Relaxed structures from a DFT study of interstitial H near the interface of amorphous HfO2 on amorphous Al2O3

They can include metastable forms and reference structures, such as a clean host or a free molecule. Learned potentials proposed many of the starting structures, and made any amorphous part.

A periodic cell (Al52HHf40O158, charge +1), relaxed in r2SCAN:
251
Lattice="11 0 0 0 11 0 0 0 23.3476" pbc="T T T"
Al 3.319 7.152 0.042
O 0.774 4.513 0.157
Hf 0.061 6.55 0.26
Hf 1.212 9.496 0.355
O 2.441 0.16 0.541
Hf 4.708 2.28 0.456
O 9.683 3.075 0.525
O 3.774 5.443 0.529
O 7.152 7.27 0.575
Hf 8.174 1.846 0.819
Hf 4.532 9.985 1.002
Hf 8.085 8.943 1.099
O 1.762 7.596 1.169
O 10.076 8.233 1.156
O 4.442 7.816 1.343
O 8.612 10.984 1.456
O 7.474 4.976 1.573
O 1.01 1.939 1.691
O 6.334 9.818 1.813
Hf 5.357 5.806 1.871
O 4.421 1.13 2.017
O 5.066 3.742 1.957
O 10.189 5.634 2.005
Hf 0.085 3.768 2.166
O 0.894 9.864 2.353
O 7.061 1.76 2.61
O 3.446 9.925 2.676
Hf 2.357 0.717 2.772
O 1.654 4.42 3.049
Hf 2.897 7.989 3.09
Hf 10.662 8.351 3.162
O 8.456 9.041 3.175
Hf 8.436 5.265 3.322
O 3.909 6.272 3.334
Hf 7.388 10.895 3.385
O 9.551 3.483 3.535
O 6.61 6.467 3.478
Hf 5.293 2.626 3.672
O 1.171 7.186 3.7
O 3.479 1.833 4.136
O 9.421 6.959 4.177
O 7.091 3.967 4.332
O 1.26 0.855 4.448
O 8.971 0.565 4.483
O 4.515 4.224 4.611
Hf 2.607 5.149 4.62
Hf 7.461 7.929 4.735
O 6.357 9.748 4.728
O 3.201 8.501 4.98
O 10.772 9.163 4.988
O 6.457 1.549 5.142
Hf 8.393 2.515 5.054
Hf 10.764 0.113 5.492
O 1.891 3.509 5.568
Hf 5.716 5.548 5.644
O 7.744 6.046 5.75
O 5.748 7.577 5.853
O 1.327 6.054 6.047
Hf 4.634 9.278 6.025
O 4.173 0.257 6.064
Hf 2.626 1.629 6.102
O 10.05 5.09 6.127
Hf 10.523 7.182 6.09
O 10.283 2.091 6.186
O 8.576 8.606 6.222
O 3.813 5.837 6.485
O 1.414 0.025 6.835
O 8.092 3.18 6.907
O 4.329 2.812 6.979
Hf 0.628 4.134 7.015
Hf 5.645 1.236 7.176
O 0.911 8.208 7.318
O 9.896 10.625 7.41
O 7.722 0.824 7.498
O 6.274 5.013 7.525
Hf 8.418 5.116 7.488
Hf 7.918 9.835 7.582
Hf 2.552 6.954 7.655
O 5.875 10.116 7.678
O 1.595 2.436 7.833
O 3.696 8.696 7.843
O 9.585 6.93 7.861
Hf 9.413 1.804 8.082
O 10.057 3.814 8.419
O 1.484 5.344 8.407
Hf 0.64 9.936 8.359
O 3.855 0.79 8.64
Hf 4.852 4.043 8.594
O 5.985 2.372 8.901
O 4.099 5.91 9.286
O 10.982 0.828 9.363
O 8.386 9.252 9.375
Hf 4.278 9.937 9.415
O 8.365 5.489 9.543
Hf 2.21 1.658 9.596
O 3.17 3.519 9.689
O 2.116 10.348 9.745
O 2.217 7.322 9.935
Hf 9.417 7.342 9.867
O 10.981 8.691 9.918
O 8.841 2.192 9.992
O 5.788 8.463 10.009
Hf 2.171 5.242 10.293
O 5.858 10.96 10.398
Hf 9.571 4.064 10.514
O 0.757 3.813 10.562
O 5.613 4.005 10.768
Hf 5.608 1.914 10.851
Hf 4.529 7.144 10.852
O 10.514 6.065 11.013
Hf 7.237 9.615 11.063
O 3.729 1.489 11.23
O 3.635 8.965 11.232
Hf 10.178 0.849 11.272
Hf 1.518 8.896 11.336
O 8.364 7.88 11.502
O 1.28 1.465 11.57
O 8.239 0.282 11.764
O 8.244 4.447 12.046
Al 6.511 4.769 12.033
O 3.205 5.962 12.011
O 6.127 6.51 12.02
O 10.149 2.688 12.122
O 10.967 10.128 12.094
Al 0.853 3.182 12.219
Al 2.735 1.223 12.693
O 6.467 2.092 12.683
Al 10.732 6.291 12.768
O 1.109 7.463 12.832
Al 7.464 7.342 12.974
O 6.808 9.106 13.002
O 0.612 4.779 13.106
O 2.121 10.47 13.197
Al 8.113 1.341 13.318
O 2.242 2.931 13.345
O 9.056 6.351 13.575
Al 2.731 6.643 13.612
O 4.209 0.691 13.683
O 9.785 0.713 13.715
O 6.572 4.618 13.835
Al 0.318 10.67 13.845
Al 8.358 4.554 13.956
O 3.531 8.223 14.005
Al 5.62 1.576 14.177
O 8.624 2.823 14.299
Al 3.559 10.035 14.251
O 7.005 0.498 14.53
O 4.355 5.9 14.502
Al 1.521 4.117 14.644
O 6.736 7.308 14.747
Al 6.825 9.734 14.662
O 0.861 1.228 14.819
Al 10.207 2.122 14.901
Al 4.889 7.562 15.022
Al 5.381 4.643 15.105
O 1.932 5.867 15.057
O 10.825 9.655 15.215
O 5.169 9.536 15.306
O 5.224 2.844 15.356
O 10.858 3.796 15.361
O 8.226 9.181 15.599
O 8.419 5.198 15.796
O 3.026 10.799 15.784
Al 2.242 1.387 15.867
Al 8.208 7.299 15.87
O 2.468 3.222 15.954
O 9.983 7.077 16.213
O 9.675 1.224 16.343
Al 9.324 10.426 16.319
Al 10.249 5.177 16.424
Al 0.043 8.466 16.499
O 4.311 7.411 16.696
Al 2.269 6.314 16.778
O 5.834 4.873 16.883
Al 4.34 10.312 16.989
Al 5.478 2.467 17.125
O 1.618 7.958 17.151
O 5.118 0.827 17.29
Al 7.629 4.66 17.325
O 0.747 5.497 17.335
O 7.231 2.85 17.37
O 7.369 7.181 17.482
Al 8.5 1.654 17.555
O 10.325 9.705 17.633
O 7.979 10.984 17.572
O 2.181 1.553 17.667
Al 2.492 3.538 17.732
Al 5.633 7.664 17.819
O 9.606 4.375 17.934
O 3.19 5.259 17.876
H 1.269 1.39 17.979
O 5.552 9.393 18.044
O 2.954 10.117 18.238
O 4.288 3.183 18.366
Al 4.885 5.014 18.443
Al 2.129 8.664 18.691
Al 6.942 10.221 18.734
O 1.17 3.571 18.938
Al 0.133 5.096 19.026
O 9.146 2.038 19.121
O 7.639 5.126 19.062
O 5.337 6.606 19.168
Al 10.671 10.368 19.239
Al 8.049 6.956 19.258
Al 2.703 0.426 19.414
O 0.834 0.671 19.522
O 9.785 6.82 19.486
O 7.733 8.845 19.518
Al 8.836 3.827 19.577
O 0.688 9.005 19.68
O 3.078 7.933 19.948
O 1.151 6.264 19.952
O 6.729 0.421 20.089
O 2.738 1.988 20.246
Al 0.979 2.376 20.234
O 5.353 4.43 20.213
Al 3.979 3.207 20.359
O 9.461 10.788 20.41
Al 8.282 1.285 20.536
O 10.303 4.177 20.544
Al 0.033 7.554 20.466
O 3.784 10.627 20.622
O 7.84 3.041 20.839
Al 2.714 6.31 20.786
Al 5.752 6.084 20.96
O 7.303 6.965 20.983
O 2.989 4.519 21.112
Al 7.297 8.697 21.231
Al 4.02 8.85 21.176
Al 5.327 0.295 21.277
O 5.075 2.229 21.38
O 5.707 9.366 21.508
Al 6.389 3.474 21.633
O 4.35 6.959 21.709
O 0.503 2.413 21.94
O 0.081 8.08 22.167
Al 9.555 10.648 22.166
O 8.493 1.034 22.31
Al 10.387 3.874 22.378
O 6.408 5.088 22.374
O 1.962 6.347 22.425
O 8.418 9.317 22.446
O 9.458 5.531 22.71
O 3.149 8.955 22.797
Al 2.523 4.561 22.903
O 0.108 10.956 22.888
O 5.205 0.385 23.047
O 2.848 2.795 23.226
Al 1.37 1.549 23.308
O 6.625 2.722 23.285
Al 7.784 5.726 23.314

A periodic cell (Al52HHf40O158, charge +1), relaxed in r2SCAN:
251
Lattice="11 0 0 0 11 0 0 0 23.3476" pbc="T T T"
Al 3.299 7.174 0.031
O 0.758 4.52 0.164
Hf 0.041 6.551 0.291
Hf 4.69 2.28 0.44
Hf 1.192 9.515 0.351
O 2.414 0.176 0.534
O 9.67 3.08 0.525
O 3.746 5.465 0.533
O 7.119 7.269 0.603
Hf 8.169 1.844 0.823
Hf 4.511 9.999 0.995
Hf 8.06 8.948 1.11
O 1.747 7.619 1.166
O 10.036 8.22 1.179
O 4.42 7.839 1.332
O 8.601 10.984 1.47
O 7.467 4.979 1.593
O 0.994 1.947 1.682
O 6.312 9.842 1.812
O 5.051 3.749 1.948
Hf 5.349 5.813 1.855
O 4.413 1.127 2.001
O 10.17 5.625 2.018
Hf 0.068 3.765 2.171
O 0.856 9.894 2.344
O 7.055 1.767 2.613
O 3.411 9.931 2.665
Hf 2.341 0.728 2.762
O 1.637 4.425 3.054
Hf 2.886 7.991 3.087
Hf 10.643 8.386 3.168
O 8.432 9.051 3.187
Hf 8.427 5.267 3.343
O 3.895 6.273 3.321
Hf 7.37 10.904 3.398
O 9.537 3.478 3.543
O 6.588 6.465 3.489
Hf 5.292 2.631 3.66
O 1.149 7.214 3.698
O 3.485 1.823 4.131
O 9.416 6.971 4.175
O 7.075 3.959 4.341
O 1.256 0.865 4.445
O 8.967 0.563 4.487
O 4.509 4.224 4.606
Hf 2.611 5.141 4.615
Hf 7.455 7.928 4.74
O 6.343 9.743 4.736
O 3.209 8.498 4.976
O 10.763 9.174 5.003
O 6.454 1.534 5.132
Hf 8.386 2.51 5.056
Hf 10.764 0.123 5.493
O 1.897 3.502 5.566
Hf 5.719 5.543 5.638
O 7.752 6.031 5.731
O 5.755 7.571 5.877
O 1.336 6.048 6.043
Hf 4.635 9.269 6.032
O 4.17 0.25 6.082
Hf 2.63 1.625 6.098
O 10.06 5.081 6.117
Hf 10.539 7.175 6.076
O 10.29 2.093 6.188
O 8.572 8.599 6.225
O 3.819 5.83 6.486
O 1.421 0.022 6.829
O 8.097 3.175 6.909
O 4.336 2.805 6.977
Hf 0.634 4.122 7.013
Hf 5.65 1.231 7.177
O 0.923 8.201 7.314
O 9.903 10.626 7.416
O 7.727 0.82 7.48
O 6.284 5.011 7.52
Hf 8.427 5.11 7.48
Hf 7.923 9.832 7.578
Hf 2.559 6.943 7.658
O 5.879 10.113 7.689
O 1.611 2.427 7.839
O 9.6 6.919 7.847
O 3.7 8.689 7.852
Hf 9.417 1.795 8.081
O 10.067 3.804 8.415
O 1.498 5.327 8.406
Hf 0.654 9.932 8.353
Hf 4.864 4.037 8.587
O 3.876 0.795 8.677
O 5.998 2.369 8.897
O 4.106 5.901 9.285
O 0.002 0.822 9.366
O 8.403 9.239 9.365
Hf 4.29 9.93 9.422
O 8.38 5.48 9.534
Hf 2.214 1.655 9.614
O 3.192 3.503 9.701
O 2.127 10.336 9.747
O 2.221 7.307 9.936
Hf 9.438 7.324 9.854
O 10.994 8.683 9.909
O 8.848 2.176 9.985
O 5.799 8.455 10.011
Hf 2.18 5.227 10.294
O 5.872 10.953 10.413
Hf 9.581 4.046 10.506
O 0.779 3.782 10.556
Hf 5.592 1.909 10.846
O 5.621 3.998 10.764
Hf 4.542 7.13 10.851
O 10.542 6.047 10.999
Hf 7.26 9.605 11.048
O 3.644 8.949 11.237
Hf 10.202 0.828 11.276
O 3.729 1.472 11.277
Hf 1.526 8.874 11.328
O 8.385 7.86 11.482
O 1.284 1.445 11.595
O 8.264 0.265 11.768
O 8.253 4.432 12.035
Al 6.521 4.754 12.03
O 3.219 5.948 12.01
O 6.142 6.497 12.014
O 10.151 2.679 12.106
O 10.985 10.103 12.1
Al 0.854 3.171 12.224
Al 2.732 1.22 12.741
O 6.462 2.071 12.676
Al 10.748 6.272 12.759
O 1.127 7.444 12.834
Al 7.494 7.317 12.955
O 6.846 9.082 12.981
O 0.618 4.763 13.106
O 2.129 10.455 13.222
Al 8.138 1.342 13.303
O 2.229 2.915 13.363
O 9.072 6.332 13.557
Al 2.743 6.616 13.617
O 9.832 0.719 13.702
O 4.192 0.683 13.765
O 6.588 4.606 13.828
Al 8.374 4.537 13.948
Al 0.336 10.652 13.858
O 3.555 8.201 14.012
Al 5.636 1.564 14.187
O 8.642 2.808 14.291
Al 3.552 10.004 14.251
O 7.037 0.487 14.507
O 4.368 5.876 14.494
Al 6.891 9.725 14.62
Al 1.522 4.081 14.665
O 6.76 7.296 14.73
O 0.897 1.174 14.893
Al 10.229 2.099 14.916
Al 4.921 7.522 15.006
Al 5.403 4.631 15.107
O 1.944 5.831 15.058
O 10.842 9.621 15.213
O 5.23 9.537 15.258
O 5.236 2.845 15.354
O 10.849 3.781 15.356
O 8.245 9.172 15.61
O 8.417 5.188 15.787
Al 8.207 7.282 15.874
O 3.043 10.691 15.866
Al 2.238 1.357 16.011
O 2.427 3.192 15.988
O 9.975 7.053 16.2
O 9.666 1.202 16.336
Al 9.345 10.408 16.348
Al 10.235 5.154 16.421
Al 0.039 8.424 16.486
O 4.364 7.425 16.678
Al 2.241 6.224 16.789
Al 4.59 10.295 16.832
O 5.853 4.869 16.881
Al 5.521 2.474 17.121
O 1.61 7.897 17.148
O 5.304 0.797 17.18
Al 7.648 4.646 17.327
O 0.711 5.49 17.341
H 2.416 10.211 17.286
O 7.268 2.845 17.358
O 7.376 7.181 17.487
Al 8.525 1.646 17.572
O 10.373 9.681 17.636
O 8.035 10.96 17.618
O 2.498 1.508 17.739
Al 2.551 3.381 17.781
Al 5.646 7.654 17.829
O 9.582 4.368 17.931
O 3.2 5.196 17.877
O 5.558 9.395 18.05
O 2.764 10.013 18.193
O 4.396 3.171 18.405
Al 4.906 5.001 18.455
Al 1.995 8.497 18.763
Al 6.957 10.227 18.757
O 1.177 3.553 18.934
Al 0.155 5.065 19.023
O 9.145 2.054 19.144
O 7.614 5.116 19.066
O 5.339 6.605 19.178
Al 2.652 0.539 19.288
Al 8.016 6.94 19.278
Al 10.672 10.377 19.253
O 9.741 6.808 19.514
O 7.7 8.829 19.534
O 0.834 0.646 19.562
Al 8.831 3.843 19.59
O 0.617 8.97 19.735
O 1.154 6.317 19.905
O 3.091 7.931 19.947
O 6.721 0.446 20.079
Al 0.963 2.34 20.209
O 2.726 2.014 20.301
O 5.346 4.451 20.263
Al 3.971 3.223 20.391
O 3.795 10.64 20.443
O 9.431 10.784 20.403
Al 8.274 1.299 20.549
O 10.301 4.222 20.541
Al 10.963 7.524 20.514
Al 2.704 6.318 20.797
O 7.852 3.063 20.872
Al 5.726 6.091 20.999
O 7.28 6.96 21.014
O 2.975 4.543 21.122
Al 3.996 8.894 21.147
Al 5.286 0.32 21.227
Al 7.263 8.694 21.246
O 5.077 2.242 21.387
O 5.678 9.388 21.488
Al 6.388 3.489 21.651
O 4.33 6.976 21.724
O 0.471 2.423 21.925
O 0.032 8.072 22.2
Al 9.531 10.637 22.157
O 8.473 1.025 22.318
Al 10.375 3.882 22.373
O 6.383 5.095 22.422
O 1.931 6.363 22.421
O 8.387 9.314 22.456
O 9.443 5.539 22.721
O 3.122 8.984 22.766
Al 2.504 4.576 22.909
O 0.079 10.957 22.882
O 5.129 0.382 23.002
O 2.831 2.811 23.224
Al 1.349 1.566 23.291
O 6.614 2.711 23.295
Al 7.774 5.732 23.338

A periodic cell (Al52HHf40O158, charge -1), relaxed in r2SCAN:
251
Lattice="11 0 0 0 11 0 0 0 23.3476" pbc="T T T"
Al 3.329 7.178 0.018
O 0.782 4.535 0.163
Hf 0.076 6.566 0.243
Hf 1.22 9.519 0.344
Hf 4.744 2.312 0.446
O 2.455 0.186 0.541
O 9.695 3.083 0.524
O 3.777 5.475 0.537
O 7.146 7.318 0.566
Hf 8.219 1.81 0.765
Hf 4.551 9.997 0.967
Hf 8.121 8.975 1.078
O 1.763 7.617 1.182
O 10.083 8.237 1.167
O 4.453 7.836 1.329
O 8.638 10.983 1.501
O 7.494 5.042 1.559
O 1.026 1.949 1.686
Hf 5.383 5.832 1.842
O 6.348 9.833 1.805
O 4.429 1.175 2.019
O 5.101 3.775 1.957
O 10.213 5.651 2.025
Hf 0.1 3.781 2.153
O 0.91 9.87 2.363
O 7.09 1.766 2.602
O 3.471 9.944 2.647
Hf 2.378 0.732 2.764
O 1.667 4.414 3.061
Hf 2.921 8.005 3.064
Hf 10.694 8.332 3.156
O 8.467 9.034 3.175
Hf 8.454 5.274 3.302
O 3.93 6.29 3.331
Hf 7.409 10.902 3.369
O 9.568 3.493 3.532
O 6.619 6.474 3.491
Hf 5.31 2.637 3.662
O 1.211 7.178 3.713
O 3.501 1.834 4.151
O 9.437 6.96 4.189
O 7.11 3.979 4.325
O 8.983 0.567 4.496
O 1.278 0.862 4.452
O 4.523 4.232 4.616
Hf 2.616 5.176 4.614
Hf 7.475 7.938 4.732
O 6.376 9.76 4.734
O 3.224 8.552 4.949
Hf 8.407 2.522 5.047
O 10.79 9.159 4.983
O 6.464 1.572 5.151
Hf 10.784 0.11 5.491
O 1.92 3.525 5.583
Hf 5.722 5.561 5.643
O 7.748 6.061 5.772
O 5.763 7.592 5.862
Hf 4.646 9.287 6.028
O 4.183 0.267 6.09
Hf 2.638 1.636 6.115
O 10.056 5.088 6.134
O 1.328 6.058 6.058
Hf 10.525 7.183 6.098
O 10.3 2.093 6.187
O 8.595 8.607 6.225
O 3.816 5.882 6.465
O 1.422 0.022 6.844
O 8.104 3.178 6.906
O 4.34 2.815 7.005
Hf 0.637 4.131 7.018
Hf 5.66 1.244 7.19
O 0.915 8.21 7.33
O 9.908 10.626 7.415
O 7.737 0.825 7.504
O 6.27 5.003 7.522
Hf 8.42 5.111 7.49
Hf 7.926 9.836 7.58
Hf 2.554 6.955 7.671
O 5.886 10.124 7.689
O 1.594 2.432 7.847
O 3.695 8.704 7.84
O 9.594 6.925 7.869
Hf 9.434 1.795 8.088
O 10.068 3.807 8.422
O 1.491 5.337 8.413
Hf 0.646 9.937 8.381
Hf 4.877 4.028 8.632
O 3.85 0.796 8.675
O 5.996 2.349 8.932
O 4.109 5.901 9.296
O 10.988 0.816 9.385
O 8.384 9.239 9.369
Hf 4.263 9.935 9.43
O 8.367 5.481 9.54
Hf 2.195 1.662 9.635
O 3.18 3.514 9.695
O 2.114 10.347 9.763
O 2.232 7.316 9.938
Hf 9.428 7.329 9.877
O 10.986 8.684 9.935
O 8.852 2.177 9.988
O 5.772 8.457 10.006
Hf 2.174 5.232 10.304
O 5.834 10.948 10.426
Hf 9.578 4.044 10.518
O 0.784 3.776 10.566
O 5.608 3.986 10.775
Hf 5.573 1.894 10.895
Hf 4.513 7.143 10.868
O 10.53 6.04 11.007
Hf 7.228 9.601 11.061
O 3.628 8.966 11.247
Hf 10.175 0.834 11.317
O 3.694 1.491 11.275
Hf 1.509 8.895 11.389
O 8.362 7.866 11.495
O 1.263 1.439 11.609
O 8.218 0.275 11.765
O 8.239 4.414 12.027
Al 6.513 4.755 12.033
O 3.193 5.944 12.013
O 6.128 6.494 11.995
O 10.147 2.698 12.111
O 10.947 10.097 12.129
Al 0.852 3.176 12.244
O 6.423 2.071 12.715
Al 2.711 1.206 12.765
Al 10.732 6.262 12.777
O 1.098 7.439 12.835
Al 7.46 7.315 12.974
O 6.793 9.078 12.979
O 0.616 4.765 13.12
O 2.092 10.433 13.217
Al 8.088 1.332 13.33
O 2.223 2.91 13.373
O 9.05 6.32 13.538
O 4.193 0.646 13.708
O 9.803 0.729 13.672
Al 2.732 6.585 13.651
O 6.584 4.624 13.819
Al 0.299 10.648 13.915
Al 8.363 4.535 13.965
O 3.496 8.187 14.003
Al 5.583 1.542 14.248
O 8.614 2.799 14.297
Al 3.525 9.999 14.289
O 7.001 0.471 14.513
O 4.358 5.893 14.461
Al 6.797 9.716 14.637
Al 1.516 4.048 14.713
O 6.733 7.266 14.726
O 0.853 1.178 14.892
Al 10.203 2.088 14.929
Al 4.879 7.551 15.018
Al 5.399 4.669 15.1
O 1.946 5.799 15.097
O 5.203 2.897 15.326
O 5.151 9.49 15.256
O 10.776 9.656 15.291
O 10.817 3.78 15.359
O 8.173 9.149 15.563
O 8.407 5.188 15.772
O 2.992 10.708 15.825
Al 8.209 7.285 15.868
O 2.37 3.135 16.022
Al 2.136 1.252 16.118
O 9.989 7.044 16.153
O 9.633 1.16 16.328
Al 10.232 5.176 16.426
Al 9.238 10.352 16.378
Al 0.002 8.46 16.592
O 4.354 7.366 16.691
Al 2.225 6.255 16.845
O 5.84 4.91 16.869
O 5.253 0.815 17.002
Al 4.402 10.317 16.971
Al 5.486 2.477 17.086
O 1.619 7.919 17.157
O 7.233 2.88 17.32
Al 7.632 4.687 17.328
O 0.693 5.496 17.374
Al 8.472 1.662 17.526
O 7.394 7.13 17.486
O 7.925 0.012 17.57
O 9.946 9.416 17.707
O 2.459 1.529 17.809
Al 2.522 3.366 17.805
Al 5.657 7.651 17.811
H 1.022 10.274 17.767
O 9.551 4.386 17.923
O 3.177 5.179 17.906
O 5.667 9.382 17.949
O 3.244 10.098 18.331
O 4.416 3.177 18.4
Al 4.894 5.01 18.437
Al 2.069 8.849 18.616
Al 6.99 10.187 18.754
O 1.145 3.546 18.966
Al 10.81 10.364 19.044
O 9.109 2.065 19.087
Al 0.124 5.059 19.053
O 7.6 5.114 19.086
O 5.337 6.613 19.179
Al 2.701 0.52 19.315
Al 8.033 6.935 19.287
O 9.751 6.779 19.526
Al 8.807 3.825 19.574
O 7.67 8.785 19.567
O 0.893 0.626 19.738
O 0.648 8.962 19.712
O 3.007 7.984 19.921
O 1.11 6.216 20.008
O 6.726 0.407 20.096
Al 1.025 2.321 20.238
O 2.786 2.046 20.3
O 5.378 4.45 20.257
O 9.489 10.783 20.265
Al 4.01 3.245 20.394
Al 8.308 1.262 20.493
Al 0.01 7.539 20.458
O 10.247 4.194 20.557
O 3.769 10.7 20.667
Al 2.692 6.361 20.76
O 7.844 3.021 20.857
Al 5.717 6.097 20.981
O 3.023 4.574 21.128
O 7.297 6.932 21.062
Al 3.962 8.919 21.126
Al 5.32 0.317 21.282
Al 7.258 8.675 21.276
O 5.094 2.263 21.437
Al 6.411 3.499 21.646
O 5.673 9.368 21.552
O 4.324 6.998 21.697
O 0.526 2.457 21.953
Al 9.633 10.601 22.002
O 0.062 8.082 22.179
O 8.564 0.991 22.272
Al 10.393 3.885 22.361
O 6.358 5.099 22.434
O 1.962 6.376 22.435
O 8.443 9.328 22.419
O 9.462 5.549 22.728
O 3.134 8.98 22.798
Al 2.535 4.593 22.892
O 0.114 10.948 22.865
O 5.258 0.416 23.065
O 2.874 2.832 23.247
Al 1.404 1.582 23.29
O 6.677 2.737 23.301
Al 7.777 5.782 23.274
